Relaxed structures: I-4 BPO4(100) on P42/mnm TiO2(110)

2 cells of BPO4(100) on 3 of TiO2(110), with [001] along [1-10]; the film is strained by +3.0% and −2.4% in the plane and +0.6% along its normal. The learned potential PET-MAD placed the film on the substrate, for up to three pairs of terminations. DFT then relaxed up to 6 Å on each side of the interface, with the rest of the substrate held and the rest of the film rigid, and the same atoms of each slab alone.

The strained slab of I-4 BPO4(100) alone (18 B, 72 O and 18 P atoms), relaxed in r2SCAN+rVV10:
108
Lattice="0 6.4877 0 -8.8722 0 0 0 0 33.6" pbc="T T F"
O -4.971 0.155 6.917
O -0.534 0.155 6.916
O -6.848 4.979 7.494
O -2.411 4.979 7.493
P -5.556 5.785 7.92
P -1.119 5.785 7.92
B -7.705 4.335 8.336
B -3.269 4.336 8.335
O -4.59 4.611 8.468
O -0.153 4.611 8.467
O -7.174 3.322 9.13
O -2.738 3.324 9.13
O -6.088 6.42 9.249
O -1.651 6.42 9.249
O -4.442 1.611 9.649
O -0.005 1.611 9.647
B -5.511 0.791 10.233
B -1.075 0.792 10.233
P -7.755 2.432 10.265
P -3.318 2.432 10.265
O -6.582 1.632 10.82
O -2.146 1.631 10.822
O -4.9 0.036 11.343
O -0.465 0.037 11.343
O -8.348 3.265 11.403
O -3.912 3.265 11.403
O -6.656 4.851 11.852
O -2.22 4.85 11.853
B -7.73 4.065 12.465
B -3.294 4.064 12.465
P -5.514 5.677 12.458
P -1.077 5.677 12.458
O -8.801 4.865 13.075
O -4.364 4.865 13.075
O -7.119 3.254 13.513
O -2.683 3.254 13.513
O -6.143 0.01 13.588
O -1.707 0.01 13.588
O -4.461 1.62 14.026
O -0.025 1.62 14.026
B -5.522 0.817 14.633
B -1.086 0.817 14.633
P -7.74 2.421 14.634
P -3.304 2.421 14.634
O -6.583 1.622 15.242
O -2.147 1.622 15.242
O -4.901 0.01 15.68
O -0.465 0.01 15.68
O -8.361 3.254 15.755
O -3.925 3.254 15.755
O -6.679 4.864 16.193
O -2.243 4.864 16.193
B -7.74 4.061 16.801
B -3.304 4.061 16.801
P -5.522 5.665 16.801
P -1.086 5.665 16.801
O -8.801 4.865 17.409
O -4.364 4.865 17.409
O -7.119 3.254 17.847
O -2.683 3.254 17.847
O -6.143 0.01 17.923
O -1.707 0.01 17.923
O -4.461 1.62 18.36
O -0.025 1.62 18.36
B -5.522 0.817 18.968
B -1.086 0.817 18.968
P -7.74 2.421 18.968
P -3.304 2.421 18.968
O -6.583 1.622 19.577
O -2.147 1.622 19.577
O -4.901 0.01 20.015
O -0.465 0.01 20.015
O -8.361 3.254 20.09
O -3.925 3.254 20.09
O -6.679 4.864 20.528
O -2.243 4.864 20.528
B -7.751 4.065 21.137
B -3.315 4.065 21.137
P -5.531 5.677 21.142
P -1.095 5.677 21.142
O -8.826 4.852 21.747
O -4.389 4.852 21.747
O -7.137 3.266 22.202
O -2.701 3.266 22.202
O -6.14 0.032 22.263
O -1.704 0.032 22.263
O -4.457 1.627 22.787
O -0.021 1.627 22.787
P -7.723 2.432 23.34
P -3.287 2.432 23.34
B -5.528 0.79 23.367
B -1.092 0.79 23.367
O -6.596 1.612 23.953
O -2.16 1.612 23.953
O -4.956 6.418 24.357
O -0.52 6.418 24.357
O -8.3 3.322 24.478
O -3.864 3.322 24.478
O -6.463 4.621 25.173
O -2.027 4.621 25.173
B -7.781 4.331 25.279
B -3.345 4.331 25.279
P -5.489 5.802 25.692
P -1.053 5.802 25.692
O -8.642 4.975 26.122
O -4.206 4.975 26.122
O -6.067 0.196 26.684
O -1.631 0.196 26.684
